Relaxed crystal structures

AlP (F-43m), relaxed in B3LYP:
{"group": "F-43m", "cell": {"a": 5.518}, "sites": [["Al", "4a", 0, 0, 0], ["P", "4c", 0.25, 0.25, 0.25]]}

ScAl26P27 (F-43m), relaxed in B3LYP:
{"group": "F-43m", "cell": {"a": 16.607}, "sites": [["Sc", "4a", 0, 0, 0], ["Al", "16e", 0.3334, 0.3334, 0.3334], ["Al", "16e", 0.6666, 0.6666, 0.6666], ["Al", "24f", 0.3333, 0, 0], ["Al", "48h", 0.1677, 0.1677, 0.9999], ["P", "4c", 0.25, 0.25, 0.25], ["P", "16e", 0.5833, 0.5833, 0.5833], ["P", "16e", 0.9121, 0.9121, 0.9121], ["P", "24g", 0.5834, 0.25, 0.25], ["P", "48h", 0.0834, 0.0834, 0.25]]}

Al26BP27 (F-43m), relaxed in B3LYP:
{"group": "F-43m", "cell": {"a": 16.454}, "sites": [["Al", "16e", 0.3333, 0.3333, 0.3333], ["Al", "16e", 0.6669, 0.6669, 0.6669], ["Al", "24f", 0.3334, 0, 0], ["Al", "48h", 0.1642, 0.1642, 0.0004], ["B", "4a", 0, 0, 0], ["P", "4c", 0.25, 0.25, 0.25], ["P", "16e", 0.5834, 0.5834, 0.5834], ["P", "16e", 0.9258, 0.9258, 0.9258], ["P", "24g", 0.5828, 0.25, 0.25], ["P", "48h", 0.0833, 0.0833, 0.2501]]}

Al27P26N (F-43m), relaxed in B3LYP:
{"group": "F-43m", "cell": {"a": 16.422}, "sites": [["Al", "4a", 0, 0, 0], ["Al", "16e", 0.3219, 0.3219, 0.3219], ["Al", "16e", 0.6669, 0.6669, 0.6669], ["Al", "24f", 0.3334, 0, 0], ["Al", "48h", 0.1665, 0.1665, 0.0007], ["P", "16e", 0.5835, 0.5835, 0.5835], ["P", "16e", 0.9167, 0.9167, 0.9167], ["P", "24g", 0.583, 0.25, 0.25], ["P", "48h", 0.0864, 0.0864, 0.2504], ["N", "4c", 0.25, 0.25, 0.25]]}

Al27BiP26 (F-43m), relaxed in B3LYP:
{"group": "F-43m", "cell": {"a": 16.647}, "sites": [["Al", "4a", 0, 0, 0], ["Al", "16e", 0.3408, 0.3408, 0.3408], ["Al", "16e", 0.6665, 0.6665, 0.6665], ["Al", "24f", 0.3331, 0, 0], ["Al", "48h", 0.1668, 0.1668, 0.9996], ["Bi", "4c", 0.25, 0.25, 0.25], ["P", "16e", 0.5832, 0.5832, 0.5832], ["P", "16e", 0.9166, 0.9166, 0.9166], ["P", "24g", 0.5835, 0.25, 0.25], ["P", "48h", 0.0816, 0.0816, 0.2498]]}

InAl26P27 (F-43m), relaxed in B3LYP:
{"group": "F-43m", "cell": {"a": 16.602}, "sites": [["In", "4a", 0, 0, 0], ["Al", "16e", 0.3334, 0.3334, 0.3334], ["Al", "16e", 0.6666, 0.6666, 0.6666], ["Al", "24f", 0.3333, 0, 0], ["Al", "48h", 0.1677, 0.1677, 1], ["P", "4c", 0.25, 0.25, 0.25], ["P", "16e", 0.5833, 0.5833, 0.5833], ["P", "16e", 0.9119, 0.9119, 0.9119], ["P", "24g", 0.5835, 0.25, 0.25], ["P", "48h", 0.0833, 0.0833, 0.25]]}

YAl26P27 (F-43m), relaxed in B3LYP:
{"group": "F-43m", "cell": {"a": 16.649}, "sites": [["Y", "4a", 0, 0, 0], ["Al", "16e", 0.3334, 0.3334, 0.3334], ["Al", "16e", 0.6665, 0.6665, 0.6665], ["Al", "24f", 0.3333, 0, 0], ["Al", "48h", 0.1685, 0.1685, 0.9997], ["P", "4c", 0.25, 0.25, 0.25], ["P", "16e", 0.5833, 0.5833, 0.5833], ["P", "16e", 0.9082, 0.9082, 0.9082], ["P", "24g", 0.5835, 0.25, 0.25], ["P", "48h", 0.0834, 0.0834, 0.2499]]}

GaAl26P27 (F-43m), relaxed in B3LYP:
{"group": "F-43m", "cell": {"a": 16.554}, "sites": [["Ga", "4a", 0, 0, 0], ["Al", "16e", 0.3333, 0.3333, 0.3333], ["Al", "16e", 0.6667, 0.6667, 0.6667], ["Al", "24f", 0.3333, 0, 0], ["Al", "48h", 0.1667, 0.1667, 0.0001], ["P", "4c", 0.25, 0.25, 0.25], ["P", "16e", 0.5833, 0.5833, 0.5833], ["P", "16e", 0.9163, 0.9163, 0.9163], ["P", "24g", 0.5833, 0.25, 0.25], ["P", "48h", 0.0833, 0.0833, 0.25]]}

Al27AsP26 (F-43m), relaxed in B3LYP:
{"group": "F-43m", "cell": {"a": 16.576}, "sites": [["Al", "4a", 0, 0, 0], ["Al", "16e", 0.3353, 0.3353, 0.3353], ["Al", "16e", 0.6666, 0.6666, 0.6666], ["Al", "24f", 0.3333, 0, 0], ["Al", "48h", 0.1667, 0.1667, 0.9999], ["As", "4c", 0.25, 0.25, 0.25], ["P", "16e", 0.5833, 0.5833, 0.5833], ["P", "16e", 0.9167, 0.9167, 0.9167], ["P", "24g", 0.5834, 0.25, 0.25], ["P", "48h", 0.0829, 0.0829, 0.2499]]}
